Relaxed structures: Pmc21 ScAlN2(010) [wurtzite (10-10)] on Fddd SrN6(011)

3 cells of ScAlN2(010) on 1 of SrN6(011), with [10-1] along [100]; the film is strained by +3.9% and −2.0% in the plane and −0.8% along its normal. The learned potential PET-MAD placed the film on the substrate, for up to three pairs of terminations. DFT then relaxed up to 6 Å on each side of the interface, with the rest of the substrate held and the rest of the film rigid, and the same atoms of each slab alone.

The interface (24 Al, 108 N, 24 Sc and 10 Sr atoms), relaxed in r2SCAN+rVV10:
166
Lattice="6.1049 0 0 0 8.1949 0 0 0 56" pbc="T T F"
N 0.572 3.419 6.944
N 0.952 7.518 6.956
N 1.555 2.915 7.294
N 6.076 7.008 7.304
N 2.568 2.421 7.662
N 5.063 6.509 7.667
Sr 4.594 3.967 8.433
Sr 3.034 8.065 8.431
N 5.193 1.387 8.921
N 2.432 5.483 8.916
N 1.526 4.977 9.45
N 6.103 0.883 9.451
N 0.909 0.357 9.966
N 0.618 4.448 9.968
N 3.942 3.553 10.981
N 3.687 7.644 10.978
N 3.053 3.008 11.51
N 4.577 7.102 11.508
N 2.164 2.49 12.066
N 5.467 6.588 12.066
Sr 0 4.051 12.532
Sr 1.526 8.148 12.532
N 5.467 1.514 12.997
N 2.164 5.611 12.997
N 4.579 0.981 13.556
N 3.053 5.079 13.556
N 3.69 0.425 14.09
N 3.941 4.522 14.09
N 0.638 3.595 15.071
N 0.889 7.692 15.071
N 1.526 3.038 15.605
N 0 7.136 15.605
N 2.415 2.506 16.164
N 5.216 6.604 16.164
Sr 4.579 4.066 16.629
Sr 3.053 8.164 16.629
N 5.216 1.529 17.095
N 2.415 5.627 17.095
N 0 0.997 17.653
N 1.526 5.094 17.653
N 0.889 0.44 18.188
N 0.638 4.538 18.188
N 3.941 3.611 19.168
N 3.69 7.708 19.168
N 3.053 3.054 19.703
N 4.579 7.151 19.703
N 2.164 2.522 20.261
N 5.467 6.619 20.261
Sr 0 4.082 20.727
Sr 1.526 8.179 20.727
N 5.381 1.565 21.108
N 2.184 5.606 21.329
N 4.493 1.169 21.759
N 3.057 4.992 21.823
N 3.914 4.358 22.307
N 3.597 0.751 22.393
N 0.719 7.99 23.11
N 0.609 3.422 23.429
N 5.956 7.279 23.459
N 5.094 6.611 23.862
N 1.437 3.12 24.19
N 2.471 5.863 24.436
Sr 2.7 0.207 24.849
N 2.257 2.835 24.996
Sr 4.63 4.341 25.086
N 1.652 5.57 25.198
N 4.756 1.643 25.504
N 5.601 0.828 25.654
N 0.288 0.01 25.868
N 0.834 5.222 25.974
N 4.375 5.489 27.614
N 2.504 0.097 27.691
Sc 1.869 3.889 27.7
Sc 0.049 6.635 27.677
Sc 4.238 1.292 27.87
N 0.199 2.739 27.884
Al 3.067 6.635 28.548
Al 1.073 1.14 28.622
Al 4.994 3.95 28.644
N 3.404 2.914 28.737
N 1.456 5.59 28.746
N 5.615 0.058 28.77
N 1.473 1.462 30.432
N 5.5 4.238 30.426
N 3.512 6.93 30.372
Al 2.995 2.547 30.535
Al 0.97 5.274 30.526
Al 5.08 7.967 30.531
N 4.35 1.39 31.395
Sc 0.061 2.583 31.446
N 2.287 4.128 31.424
N 0.293 6.855 31.436
Sc 4.107 5.314 31.468
Sc 2.12 8.027 31.455
Sc 4.129 1.212 33.535
Sc 2.094 3.944 33.535
Sc 0.059 6.676 33.535
N 2.312 0.02 33.58
N 0.277 2.751 33.58
N 4.347 5.483 33.58
Al 0.988 1.17 34.484
Al 5.058 3.902 34.484
Al 3.023 6.633 34.484
N 5.534 0.117 34.593
N 3.499 2.849 34.593
N 1.464 5.581 34.593
N 1.464 1.481 36.262
N 5.534 4.212 36.262
N 3.499 6.944 36.262
Al 3.023 2.536 36.371
Al 0.988 5.267 36.371
Al 5.058 7.999 36.371
N 4.345 1.383 37.277
Sc 0.062 2.579 37.321
N 2.31 4.114 37.277
Sc 4.132 5.31 37.321
N 0.275 6.846 37.277
Sc 2.097 8.042 37.321
N 2.312 0.02 39.448
Sc 4.129 1.212 39.403
N 0.277 2.751 39.448
Sc 2.094 3.944 39.403
N 4.347 5.483 39.448
Sc 0.059 6.676 39.403
Al 0.988 1.17 40.352
Al 5.058 3.902 40.352
Al 3.023 6.633 40.352
N 5.534 0.117 40.461
N 3.499 2.849 40.461
N 1.464 5.581 40.461
N 1.464 1.481 42.129
N 5.534 4.212 42.129
N 3.499 6.944 42.129
Al 3.023 2.536 42.239
Al 0.988 5.267 42.239
Al 5.058 7.999 42.239
N 4.345 1.383 43.145
N 2.31 4.114 43.145
N 0.275 6.846 43.145
Sc 0.062 2.579 43.189
Sc 4.132 5.31 43.189
Sc 2.097 8.042 43.189
N 2.313 0.019 45.309
Sc 4.134 1.21 45.264
N 0.278 2.751 45.309
Sc 2.099 3.941 45.264
N 4.348 5.482 45.309
Sc 0.064 6.673 45.264
Al 0.986 1.161 46.186
Al 5.056 3.893 46.186
Al 3.021 6.625 46.186
N 5.535 0.114 46.296
N 3.5 2.845 46.296
N 1.465 5.577 46.296
N 1.469 1.487 47.979
N 5.539 4.219 47.979
N 3.504 6.951 47.979
Al 3.061 2.555 48.114
Al 1.026 5.287 48.114
Al 5.096 8.018 48.114
N 4.413 1.434 48.925
Sc 0.021 2.552 48.939
N 2.378 4.166 48.925
Sc 4.091 5.284 48.939
N 0.343 6.897 48.925
Sc 2.056 8.016 48.939

The strained slab of Pmc21 ScAlN2(010) [wurtzite (10-10)] alone (24 Al, 48 N and 24 Sc atoms), relaxed in r2SCAN+rVV10:
96
Lattice="6.1049 0 0 0 8.1949 0 0 0 34.56" pbc="T T F"
N 2.333 0.027 6.721
Sc 4.045 1.149 6.679
N 0.297 2.757 6.721
Sc 2.009 3.881 6.68
N 4.366 5.489 6.721
Sc 6.078 6.611 6.679
Al 0.974 1.142 7.527
Al 5.043 3.873 7.528
Al 3.008 6.606 7.527
N 5.484 0.073 7.656
N 3.448 2.805 7.656
N 1.412 5.537 7.656
N 1.411 1.432 9.344
N 5.481 4.164 9.345
N 3.446 6.896 9.344
Al 2.965 2.482 9.453
Al 0.93 5.214 9.453
Al 5 7.946 9.453
N 4.297 1.346 10.335
N 2.262 4.077 10.335
N 0.227 6.809 10.335
Sc 0.013 2.53 10.38
Sc 4.083 5.262 10.38
Sc 2.048 7.993 10.38
Sc 4.082 1.164 12.456
N 0.229 2.703 12.501
Sc 2.046 3.896 12.456
N 4.299 5.435 12.501
Sc 0.011 6.628 12.456
N 2.264 8.166 12.501
Al 0.941 1.122 13.405
Al 5.01 3.854 13.405
Al 2.975 6.585 13.405
N 5.486 0.069 13.514
N 3.451 2.801 13.514
N 1.416 5.533 13.514
N 1.416 1.433 15.183
N 5.486 4.165 15.183
N 3.451 6.896 15.183
Al 2.975 2.488 15.292
Al 0.94 5.219 15.292
Al 5.01 7.951 15.292
N 4.297 1.335 16.198
Sc 0.014 2.531 16.242
N 2.263 4.066 16.198
Sc 4.084 5.262 16.242
N 0.228 6.798 16.198
Sc 2.049 7.994 16.242
Sc 4.082 1.164 18.324
Sc 2.046 3.896 18.324
Sc 0.011 6.628 18.324
N 0.229 2.703 18.369
N 4.299 5.435 18.369
N 2.264 8.166 18.369
Al 0.941 1.122 19.273
Al 5.01 3.854 19.273
Al 2.975 6.585 19.273
N 5.486 0.069 19.382
N 3.451 2.801 19.382
N 1.416 5.533 19.382
N 1.416 1.433 21.051
N 5.486 4.165 21.051
N 3.451 6.896 21.051
Al 2.975 2.488 21.16
Al 0.94 5.219 21.16
Al 5.01 7.951 21.16
N 4.297 1.335 22.066
Sc 0.014 2.531 22.11
N 2.263 4.066 22.066
Sc 4.084 5.262 22.11
N 0.228 6.798 22.066
Sc 2.049 7.994 22.11
Sc 4.086 1.162 24.186
N 0.23 2.703 24.23
Sc 2.051 3.893 24.186
N 4.3 5.434 24.23
Sc 0.017 6.625 24.186
N 2.265 8.166 24.23
Al 0.938 1.113 25.107
Al 5.008 3.845 25.107
Al 2.973 6.577 25.107
N 5.487 0.066 25.217
N 3.452 2.797 25.217
N 1.417 5.529 25.217
N 1.421 1.439 26.9
N 5.491 4.171 26.9
N 3.456 6.903 26.9
Al 3.013 2.507 27.035
Al 0.978 5.239 27.035
Al 5.048 7.97 27.035
N 4.365 1.386 27.846
N 2.33 4.118 27.846
N 0.295 6.849 27.846
Sc 6.078 2.504 27.86
Sc 4.043 5.236 27.86
Sc 2.008 7.968 27.86
